Relaxed structures from a DFT study of In on Si's site in free-standing monolayer MoSi2N4

They can include metastable forms and reference structures, such as a clean host or a free molecule. Learned potentials proposed many of the starting structures, and made any amorphous part.

A slab (InMo36N144Si71, charge -2, net moment 1 μB), relaxed in r2SCAN+rVV10:
252
Lattice="17.3378 0 0 -8.6689 15.015 0 0 0 23" pbc="T T F"
N 1.448 0.832 7.417
N 4.333 0.835 7.428
N 7.223 0.834 7.421
N 10.114 0.834 7.421
N 13.005 0.835 7.428
N 15.889 0.832 7.417
N 0 3.341 7.417
N 2.887 3.336 7.432
N 5.777 3.337 7.423
N 8.669 3.337 7.419
N 11.56 3.337 7.423
N 14.45 3.336 7.432
N -1.444 5.838 7.428
N 1.444 5.838 7.427
N 4.333 5.838 7.423
N 7.223 5.839 7.417
N 10.114 5.839 7.417
N 13.004 5.838 7.423
N -2.889 8.341 7.421
N 0 8.341 7.424
N 2.889 8.341 7.421
N 5.779 8.342 7.419
N 8.669 8.342 7.417
N 11.558 8.342 7.419
N -4.335 10.845 7.421
N -1.445 10.844 7.422
N 1.445 10.844 7.422
N 4.335 10.845 7.421
N 7.225 10.846 7.423
N 10.113 10.846 7.423
N -5.78 13.348 7.428
N -2.891 13.348 7.424
N 0 13.347 7.422
N 2.89 13.348 7.424
N 5.78 13.348 7.428
N 8.669 13.349 7.432
Si 0 1.669 7.92
Si 2.886 1.667 7.949
Si 5.776 1.668 7.935
Si 8.669 1.668 7.929
Si 11.562 1.668 7.935
Si 14.452 1.667 7.949
Si -1.442 4.168 7.949
Si 1.441 4.168 7.949
Si 4.33 4.169 7.939
Si 7.222 4.17 7.928
Si 10.115 4.17 7.928
Si 13.007 4.169 7.939
Si -2.888 6.671 7.935
Si 0 6.671 7.939
Si 2.887 6.671 7.935
Si 5.778 6.673 7.928
Si 8.669 6.674 7.925
Si 11.56 6.673 7.928
Si -4.334 9.176 7.929
Si -1.445 9.175 7.932
Si 1.444 9.175 7.932
Si 4.334 9.176 7.929
Si 7.224 9.178 7.928
Si 10.113 9.178 7.928
Si -5.78 11.682 7.935
Si -2.891 11.68 7.932
Si 0 11.679 7.932
Si 2.89 11.68 7.932
Si 5.78 11.682 7.935
Si 8.669 11.683 7.939
Si -7.225 14.185 7.949
Si -4.337 14.183 7.939
Si -1.446 14.181 7.932
Si 1.446 14.181 7.932
Si 4.337 14.183 7.939
Si 7.225 14.185 7.949
N 0 1.668 9.637
N 2.885 1.665 9.673
N 5.776 1.668 9.662
N 8.669 1.667 9.656
N 11.561 1.668 9.662
N 14.453 1.665 9.673
N -1.44 4.169 9.673
N 1.439 4.169 9.673
N 4.33 4.169 9.666
N 7.223 4.171 9.656
N 10.115 4.171 9.656
N 13.007 4.169 9.666
N -2.888 6.671 9.662
N 0 6.672 9.667
N 2.887 6.671 9.662
N 5.779 6.672 9.656
N 8.669 6.674 9.654
N 11.559 6.672 9.656
N -4.334 9.177 9.656
N -1.444 9.176 9.661
N 1.444 9.176 9.661
N 4.333 9.177 9.656
N 7.225 9.177 9.656
N 10.112 9.177 9.656
N -5.78 11.682 9.662
N -2.889 11.679 9.661
N 0 11.679 9.66
N 2.889 11.679 9.661
N 5.78 11.681 9.662
N 8.669 11.683 9.666
N -7.223 14.187 9.673
N -4.336 14.182 9.667
N -1.445 14.18 9.661
N 1.445 14.18 9.661
N 4.335 14.182 9.667
N 7.223 14.187 9.673
Mo 0 0.032 10.919
Mo 2.887 0.002 10.922
Mo 5.778 0 10.909
Mo 8.669 0 10.905
Mo 11.559 0 10.908
Mo 14.45 0.002 10.921
Mo -1.417 2.487 10.919
Mo 1.417 2.487 10.919
Mo 4.329 2.501 10.915
Mo 7.223 2.503 10.901
Mo 10.114 2.503 10.901
Mo 13.008 2.501 10.915
Mo -2.886 5.001 10.915
Mo 0 5.002 10.922
Mo 2.886 5.002 10.915
Mo 5.777 5.004 10.904
Mo 8.669 5.005 10.9
Mo 11.561 5.004 10.904
Mo -4.335 7.507 10.901
Mo -1.445 7.507 10.909
Mo 1.444 7.507 10.909
Mo 4.334 7.507 10.901
Mo 7.224 7.508 10.9
Mo 10.113 7.508 10.9
Mo -5.78 10.011 10.901
Mo -2.89 10.01 10.905
Mo 0 10.01 10.907
Mo 2.889 10.01 10.905
Mo 5.779 10.011 10.901
Mo 8.669 10.013 10.904
Mo -7.226 12.518 10.915
Mo -4.335 12.513 10.909
Mo -1.445 12.513 10.907
Mo 1.445 12.513 10.907
Mo 4.334 12.513 10.908
Mo 7.225 12.518 10.915
N 0 1.668 12.095
N 5.788 1.672 12.147
N 8.669 1.671 12.145
N 11.549 1.672 12.147
N 7.225 4.172 12.145
N 10.112 4.172 12.145
N -2.897 6.68 12.147
N 2.896 6.68 12.147
N 5.781 6.674 12.145
N 8.669 6.673 12.144
N 11.557 6.674 12.145
N -4.337 9.175 12.145
N 4.336 9.175 12.145
N 7.224 9.174 12.145
N 10.113 9.174 12.145
N -5.778 11.669 12.147
N 5.777 11.669 12.147
N 2.881 1.663 12.173
N 14.456 1.663 12.172
N -1.436 4.166 12.172
N 1.435 4.167 12.172
N 4.334 4.171 12.155
N 13.003 4.171 12.155
N 0 6.68 12.156
N -1.446 9.178 12.152
N 1.445 9.178 12.152
N -2.889 11.677 12.152
N 0 11.679 12.152
N 2.888 11.677 12.151
N 8.669 11.679 12.154
N -7.224 14.191 12.172
N -4.329 14.178 12.157
N -1.443 14.181 12.152
N 1.443 14.181 12.151
N 4.329 14.178 12.157
N 7.223 14.191 12.172
Si 2.87 1.648 13.917
Si 14.466 1.648 13.917
Si 5.786 1.667 13.88
Si 8.669 1.669 13.878
Si 11.551 1.667 13.88
Si -1.418 4.165 13.917
Si 1.417 4.165 13.917
Si 4.321 4.163 13.89
Si 7.221 4.171 13.877
Si 10.116 4.171 13.877
Si 13.016 4.163 13.89
Si -2.892 6.68 13.88
Si 0 6.669 13.896
Si 2.892 6.68 13.88
Si 5.778 6.671 13.877
Si 8.669 6.673 13.876
Si 11.559 6.671 13.877
Si -4.335 9.176 13.878
Si -1.445 9.176 13.885
Si 1.445 9.176 13.885
Si 4.334 9.176 13.878
Si 7.225 9.178 13.877
Si 10.112 9.178 13.877
Si -5.775 11.674 13.88
Si -2.89 11.679 13.885
Si 0 11.679 13.885
Si 2.89 11.679 13.885
Si 5.774 11.673 13.879
Si 8.669 11.694 13.889
Si -7.216 14.208 13.917
Si -4.338 14.183 13.897
Si -1.445 14.181 13.885
Si 1.445 14.181 13.885
Si 4.337 14.183 13.897
Si 7.215 14.208 13.916
N 4.373 0.835 14.381
N 7.234 0.835 14.385
N 10.103 0.835 14.385
N 12.963 0.835 14.381
N 2.89 3.337 14.402
N 5.783 3.34 14.383
N 8.669 3.339 14.381
N 11.554 3.339 14.383
N 14.447 3.336 14.402
N 4.339 5.842 14.383
N 7.226 5.84 14.381
N 10.112 5.84 14.381
N 12.998 5.842 14.383
N -1.465 5.873 14.381
N 1.465 5.873 14.381
N 5.781 8.341 14.38
N 8.669 8.34 14.381
N 11.556 8.341 14.38
N -2.896 8.351 14.385
N 0 8.351 14.39
N 2.895 8.35 14.385
N -4.33 10.835 14.385
N -1.444 10.845 14.388
N 1.444 10.845 14.388
N 4.329 10.835 14.384
N 7.224 10.839 14.382
N 10.113 10.839 14.382
N -5.761 13.313 14.381
N -2.882 13.343 14.39
N 0 13.346 14.388
N 2.882 13.343 14.39
N 5.76 13.313 14.381
N 8.668 13.347 14.401
N 1.612 0.738 14.553
N 15.724 0.737 14.553
N 0 3.531 14.553
In -0.002 1.669 15.583

A slab (InMo36N144Si71, charge -2, net moment 1 μB), relaxed in r2SCAN+rVV10:
252
Lattice="17.3378 0 0 -8.6689 15.015 0 0 0 23" pbc="T T F"
N 1.445 0.834 7.931
N 4.331 0.835 7.928
N 7.222 0.835 7.917
N 10.116 0.835 7.917
N 13.006 0.835 7.928
N 15.892 0.834 7.932
N 0 3.338 7.931
N 2.886 3.335 7.934
N 5.776 3.336 7.918
N 8.669 3.337 7.911
N 11.561 3.337 7.919
N 14.451 3.335 7.934
N -1.444 5.836 7.928
N 1.443 5.836 7.928
N 4.332 5.837 7.918
N 7.223 5.839 7.908
N 10.114 5.839 7.908
N 13.005 5.837 7.919
N -2.889 8.34 7.917
N 0 8.339 7.922
N 2.889 8.34 7.917
N 5.779 8.342 7.911
N 8.669 8.343 7.908
N 11.559 8.342 7.911
N -4.336 10.846 7.917
N -1.445 10.844 7.919
N 1.445 10.844 7.919
N 4.335 10.846 7.917
N 7.225 10.847 7.919
N 10.112 10.847 7.919
N -5.781 13.35 7.928
N -2.892 13.348 7.922
N 0 13.348 7.919
N 2.892 13.349 7.922
N 5.781 13.35 7.928
N 8.669 13.351 7.934
Si 0 1.669 8.44
Si 2.887 1.668 8.45
Si 5.777 1.668 8.432
Si 8.669 1.669 8.424
Si 11.561 1.669 8.432
Si 14.45 1.668 8.45
Si -1.443 4.169 8.45
Si 1.443 4.17 8.45
Si 4.332 4.17 8.436
Si 7.223 4.171 8.422
Si 10.115 4.171 8.422
Si 13.006 4.169 8.437
Si -2.888 6.671 8.433
Si 0 6.671 8.439
Si 2.888 6.672 8.432
Si 5.778 6.673 8.422
Si 8.669 6.674 8.418
Si 11.559 6.673 8.422
Si -4.335 9.176 8.424
Si -1.445 9.175 8.43
Si 1.445 9.175 8.43
Si 4.334 9.176 8.424
Si 7.224 9.177 8.422
Si 10.113 9.177 8.422
Si -5.781 11.681 8.432
Si -2.891 11.679 8.43
Si 0 11.679 8.429
Si 2.89 11.679 8.43
Si 5.78 11.681 8.432
Si 8.669 11.682 8.436
Si -7.225 14.184 8.449
Si -4.337 14.183 8.439
Si -1.446 14.182 8.43
Si 1.446 14.182 8.43
Si 4.337 14.183 8.44
Si 7.224 14.184 8.45
N 7.221 4.173 10.149
N 10.115 4.171 10.149
N 5.779 6.67 10.149
N 8.67 6.674 10.146
N 11.557 6.673 10.149
N 7.224 9.178 10.149
N 10.112 9.175 10.149
N 0.001 1.669 10.162
N 2.886 1.667 10.176
N 5.775 1.667 10.159
N 8.67 1.669 10.15
N 11.561 1.67 10.159
N 14.45 1.665 10.177
N -1.443 4.171 10.176
N 1.441 4.169 10.177
N 4.331 4.169 10.163
N 13.009 4.169 10.164
N -2.888 6.669 10.159
N 0.001 6.671 10.167
N 2.887 6.671 10.159
N -4.333 9.177 10.15
N -1.446 9.176 10.157
N 1.444 9.174 10.157
N 4.335 9.177 10.15
N -5.783 11.683 10.159
N -2.89 11.678 10.157
N 0.001 11.679 10.157
N 2.889 11.681 10.157
N 5.781 11.68 10.159
N 8.67 11.684 10.163
N -7.223 14.183 10.176
N -4.336 14.183 10.167
N -1.447 14.182 10.157
N 1.445 14.18 10.157
N 4.338 14.183 10.167
N 7.222 14.185 10.177
Mo 0 0.009 11.42
Mo 2.889 0 11.423
Mo 5.78 0.001 11.404
Mo 8.669 0.001 11.398
Mo 11.557 0.001 11.404
Mo 14.449 0.001 11.424
Mo -1.438 2.499 11.42
Mo 1.437 2.499 11.42
Mo 4.333 2.503 11.412
Mo 7.225 2.505 11.392
Mo 10.113 2.505 11.393
Mo 13.005 2.502 11.413
Mo -2.888 5.004 11.412
Mo -0.001 5.005 11.424
Mo 2.888 5.004 11.412
Mo 5.778 5.005 11.396
Mo 8.669 5.007 11.39
Mo 11.559 5.005 11.397
Mo -1.446 7.508 11.404
Mo 1.446 7.508 11.404
Mo 4.337 7.508 11.392
Mo 7.225 7.507 11.39
Mo 10.112 7.507 11.39
Mo 13 7.507 11.392
Mo -2.891 10.01 11.398
Mo 0 10.01 11.401
Mo 2.89 10.01 11.398
Mo 5.781 10.008 11.393
Mo 8.669 10.011 11.396
Mo 11.557 10.008 11.392
Mo -7.225 12.515 11.412
Mo -4.335 12.512 11.404
Mo -1.445 12.513 11.401
Mo 1.445 12.513 11.401
Mo 4.335 12.512 11.404
Mo 7.224 12.515 11.413
N 0.001 1.669 12.601
N 5.793 1.672 12.64
N 8.67 1.674 12.635
N 11.543 1.674 12.64
N 4.34 4.174 12.649
N 7.225 4.175 12.635
N 10.11 4.172 12.635
N 13 4.174 12.648
N -2.901 6.682 12.64
N 2.899 6.684 12.64
N 5.783 6.673 12.635
N 8.67 6.674 12.634
N 11.553 6.676 12.635
N -4.337 9.174 12.635
N -1.448 9.179 12.644
N 1.446 9.177 12.644
N 4.34 9.175 12.635
N 7.224 9.173 12.635
N 10.112 9.171 12.635
N -5.778 11.665 12.639
N -2.889 11.674 12.644
N 0.001 11.679 12.644
N 2.887 11.677 12.644
N 5.776 11.662 12.64
N 8.67 11.674 12.648
N -1.443 14.183 12.644
N 1.441 14.18 12.644
N 2.89 1.665 12.677
N 14.446 1.663 12.678
N -1.443 4.175 12.678
N 1.441 4.173 12.677
N 0.001 6.683 12.654
N -7.22 14.18 12.677
N -4.326 14.177 12.654
N 4.328 14.177 12.654
N 7.219 14.183 12.678
Si 2.947 1.641 14.42
Si 14.39 1.641 14.421
Si 5.812 1.67 14.368
Si 8.669 1.671 14.364
Si 11.525 1.67 14.368
Si -1.45 4.235 14.42
Si 1.449 4.235 14.42
Si 4.333 4.17 14.38
Si 7.226 4.175 14.365
Si 10.112 4.175 14.365
Si 13.004 4.17 14.38
Si -2.908 6.702 14.368
Si 0 6.696 14.388
Si 2.907 6.701 14.368
Si 5.783 6.673 14.364
Si 8.669 6.674 14.362
Si 11.554 6.673 14.365
Si -4.337 9.175 14.364
Si -1.447 9.183 14.375
Si 1.446 9.183 14.374
Si 4.336 9.175 14.364
Si 7.226 9.173 14.365
Si 10.111 9.172 14.365
Si -5.764 11.65 14.368
Si 5.764 11.649 14.368
Si -2.885 11.674 14.375
Si 0 11.679 14.374
Si 2.884 11.674 14.375
Si 8.669 11.68 14.38
Si -7.171 14.145 14.42
Si 7.171 14.145 14.421
Si -4.315 14.17 14.388
Si -1.439 14.179 14.374
Si 1.438 14.179 14.375
Si 4.315 14.17 14.389
In -0.001 1.668 14.727
N 4.415 0.824 14.886
N 7.245 0.833 14.879
N 10.093 0.832 14.879
N 12.922 0.824 14.886
N 2.896 3.341 14.898
N 5.79 3.341 14.877
N 8.669 3.34 14.872
N 11.548 3.341 14.877
N 14.441 3.34 14.899
N 4.343 5.847 14.876
N 7.228 5.842 14.873
N 10.11 5.841 14.873
N 12.994 5.847 14.876
N -1.476 5.915 14.886
N 1.476 5.915 14.886
N 5.782 8.34 14.872
N 8.669 8.338 14.873
N 11.555 8.34 14.872
N -2.899 8.361 14.879
N 0 8.365 14.887
N 2.898 8.361 14.879
N -4.323 10.828 14.879
N -1.442 10.846 14.884
N 1.441 10.846 14.884
N 4.322 10.827 14.879
N 7.222 10.833 14.876
N 10.116 10.833 14.876
N -5.73 13.282 14.886
N -2.87 13.335 14.887
N 0 13.343 14.884
N 2.869 13.336 14.887
N 5.729 13.282 14.886
N 8.669 13.34 14.898
N 1.73 0.669 15.09
N 15.606 0.669 15.092
N -0.001 3.667 15.09

A slab (InMo36N144Si71, charge -2, net moment 1 μB), relaxed in HSE06:
252
Lattice="17.2989 0 0 -8.6494 14.9813 0 0 0 23" pbc="T T F"
N 1.445 0.83 7.427
N 4.323 0.832 7.438
N 7.207 0.832 7.433
N 10.092 0.832 7.433
N 12.976 0.832 7.438
N 15.853 0.83 7.427
N 0 3.334 7.426
N 2.881 3.328 7.443
N 5.764 3.329 7.435
N 8.649 3.329 7.431
N 11.535 3.329 7.435
N 14.418 3.328 7.443
N -1.441 5.825 7.438
N 1.441 5.825 7.438
N 4.323 5.824 7.435
N 7.207 5.826 7.429
N 10.091 5.826 7.429
N 12.975 5.824 7.435
N -2.883 8.322 7.433
N 0 8.322 7.436
N 2.883 8.322 7.433
N 5.766 8.323 7.43
N 8.649 8.324 7.429
N 11.532 8.323 7.43
N -4.325 10.821 7.433
N -1.442 10.82 7.434
N 1.442 10.82 7.434
N 4.325 10.821 7.433
N 7.209 10.822 7.435
N 10.09 10.822 7.435
N -5.767 13.318 7.438
N -2.885 13.317 7.436
N 0 13.317 7.434
N 2.884 13.317 7.436
N 5.767 13.318 7.438
N 8.649 13.319 7.443
Si 0 1.665 7.93
Si 5.763 1.664 7.948
Si 8.649 1.664 7.942
Si 11.536 1.664 7.948
Si 7.206 4.161 7.941
Si 10.093 4.161 7.941
Si -2.881 6.656 7.948
Si 2.88 6.656 7.948
Si 5.764 6.657 7.941
Si 8.649 6.658 7.938
Si 11.534 6.657 7.941
Si -4.324 9.156 7.942
Si -1.441 9.154 7.945
Si 1.441 9.154 7.945
Si 4.324 9.156 7.942
Si 7.208 9.157 7.941
Si 10.091 9.157 7.941
Si -5.767 11.656 7.948
Si -2.884 11.653 7.945
Si 0 11.652 7.945
Si 2.884 11.653 7.945
Si 5.767 11.656 7.948
Si -1.443 14.149 7.945
Si 1.443 14.149 7.945
Si 2.879 1.663 7.96
Si 14.42 1.663 7.96
Si -1.438 4.159 7.96
Si 1.438 4.159 7.96
Si 4.32 4.159 7.951
Si 12.978 4.159 7.952
Si 0 6.655 7.952
Si 8.649 11.657 7.951
Si -7.209 14.153 7.96
Si -4.328 14.151 7.952
Si 4.328 14.151 7.952
Si 7.209 14.153 7.96
N 0 1.665 9.646
N 2.878 1.66 9.684
N 5.763 1.664 9.674
N 8.649 1.663 9.669
N 11.536 1.664 9.674
N 14.421 1.66 9.684
N -1.435 4.159 9.684
N 1.435 4.16 9.684
N 4.321 4.159 9.678
N 7.206 4.162 9.669
N 10.092 4.162 9.669
N 12.978 4.159 9.678
N -2.881 6.656 9.674
N 0 6.657 9.679
N 2.881 6.656 9.674
N 5.766 6.657 9.669
N 8.649 6.658 9.667
N 11.533 6.657 9.669
N -4.324 9.156 9.669
N -1.441 9.155 9.673
N 1.441 9.155 9.673
N 4.323 9.156 9.669
N 7.209 9.156 9.669
N 10.09 9.156 9.669
N -5.768 11.655 9.674
N -2.883 11.653 9.673
N 0 11.652 9.673
N 2.883 11.653 9.673
N 5.767 11.655 9.674
N 8.649 11.657 9.678
N -4.326 14.15 9.679
N -1.442 14.148 9.673
N 1.442 14.148 9.673
N 4.326 14.15 9.679
N -7.207 14.155 9.684
N 7.206 14.155 9.684
Mo 0 0.032 10.916
Mo 2.88 0.002 10.921
Mo 5.765 0 10.907
Mo 8.649 0 10.904
Mo 11.533 0 10.908
Mo 14.419 0.002 10.921
Mo -1.414 2.481 10.916
Mo 1.414 2.481 10.916
Mo 4.319 2.496 10.914
Mo 7.207 2.497 10.9
Mo 10.091 2.497 10.9
Mo 12.98 2.496 10.914
Mo -2.88 4.989 10.914
Mo 0 4.99 10.921
Mo 2.879 4.99 10.914
Mo 5.764 4.992 10.903
Mo 8.649 4.994 10.899
Mo 11.535 4.992 10.903
Mo -4.325 7.49 10.9
Mo -1.442 7.49 10.907
Mo 1.441 7.49 10.907
Mo 4.325 7.49 10.9
Mo 7.208 7.491 10.899
Mo 10.091 7.491 10.899
Mo -5.767 9.988 10.9
Mo -2.883 9.988 10.904
Mo 0 9.988 10.906
Mo 2.883 9.988 10.904
Mo 5.767 9.988 10.9
Mo 8.649 9.99 10.903
Mo -7.21 12.49 10.914
Mo -4.326 12.485 10.907
Mo -1.442 12.485 10.906
Mo 1.442 12.485 10.906
Mo 4.325 12.485 10.907
Mo 7.209 12.49 10.914
N 0 1.665 12.077
N 5.775 1.668 12.133
N 8.649 1.667 12.131
N 11.524 1.668 12.133
N 4.324 4.161 12.14
N 7.209 4.162 12.131
N 10.09 4.162 12.131
N 12.974 4.161 12.14
N -2.89 6.664 12.133
N 0 6.664 12.142
N 2.89 6.664 12.133
N 5.768 6.659 12.131
N 8.649 6.658 12.13
N 11.531 6.659 12.131
N -4.327 9.154 12.131
N -1.443 9.157 12.137
N 1.442 9.157 12.137
N 4.327 9.154 12.131
N 7.208 9.154 12.131
N 10.091 9.154 12.131
N -5.765 11.643 12.133
N 5.765 11.643 12.133
N -2.882 11.651 12.137
N 0 11.652 12.137
N 2.882 11.651 12.137
N 8.649 11.652 12.14
N -4.32 14.146 12.142
N -1.44 14.149 12.137
N 1.44 14.149 12.137
N 4.32 14.146 12.142
N 2.873 1.659 12.159
N 14.426 1.659 12.159
N -1.432 4.155 12.159
N 1.432 4.155 12.159
N -7.208 14.161 12.159
N 7.208 14.161 12.159
Si 2.863 1.643 13.904
Si 14.435 1.643 13.904
Si 5.772 1.664 13.865
Si 8.649 1.665 13.863
Si 11.526 1.664 13.865
Si -1.413 4.155 13.904
Si 1.413 4.155 13.904
Si 4.31 4.153 13.875
Si 7.205 4.161 13.863
Si 10.094 4.161 13.863
Si 12.988 4.153 13.875
Si -2.886 6.664 13.865
Si 0 6.654 13.882
Si 2.885 6.664 13.865
Si 5.765 6.656 13.863
Si 8.649 6.658 13.861
Si 11.534 6.656 13.863
Si -4.325 9.155 13.863
Si -1.442 9.155 13.87
Si 1.441 9.155 13.87
Si 4.325 9.155 13.863
Si 7.209 9.158 13.863
Si 10.09 9.158 13.863
Si -5.762 11.647 13.865
Si 5.762 11.647 13.865
Si -2.884 11.653 13.87
Si 0 11.652 13.87
Si 2.884 11.653 13.87
Si 8.649 11.669 13.875
Si -1.442 14.149 13.87
Si 1.442 14.149 13.87
Si -7.199 14.177 13.904
Si -4.329 14.151 13.882
Si 4.328 14.151 13.882
Si 7.199 14.177 13.904
N 4.363 0.833 14.368
N 7.218 0.833 14.371
N 10.081 0.833 14.371
N 12.935 0.833 14.368
N 2.883 3.329 14.389
N 5.77 3.332 14.369
N 8.649 3.332 14.367
N 11.528 3.332 14.37
N 14.416 3.329 14.389
N 4.329 5.828 14.369
N 7.21 5.827 14.368
N 10.089 5.827 14.368
N 12.97 5.828 14.369
N -1.462 5.859 14.368
N 1.461 5.859 14.368
N -2.889 8.331 14.371
N 0 8.331 14.376
N 2.889 8.331 14.371
N 5.768 8.322 14.367
N 8.649 8.321 14.368
N 11.53 8.322 14.367
N -4.321 10.811 14.371
N -1.441 10.82 14.375
N 1.441 10.82 14.375
N 4.32 10.811 14.371
N 7.208 10.815 14.369
N 10.09 10.815 14.369
N -5.748 13.283 14.368
N -2.876 13.313 14.376
N 0 13.316 14.375
N 2.876 13.313 14.376
N 5.747 13.283 14.368
N 8.649 13.317 14.389
N 1.611 0.734 14.551
N 15.687 0.734 14.551
N 0 3.526 14.55
In 0 1.665 15.574
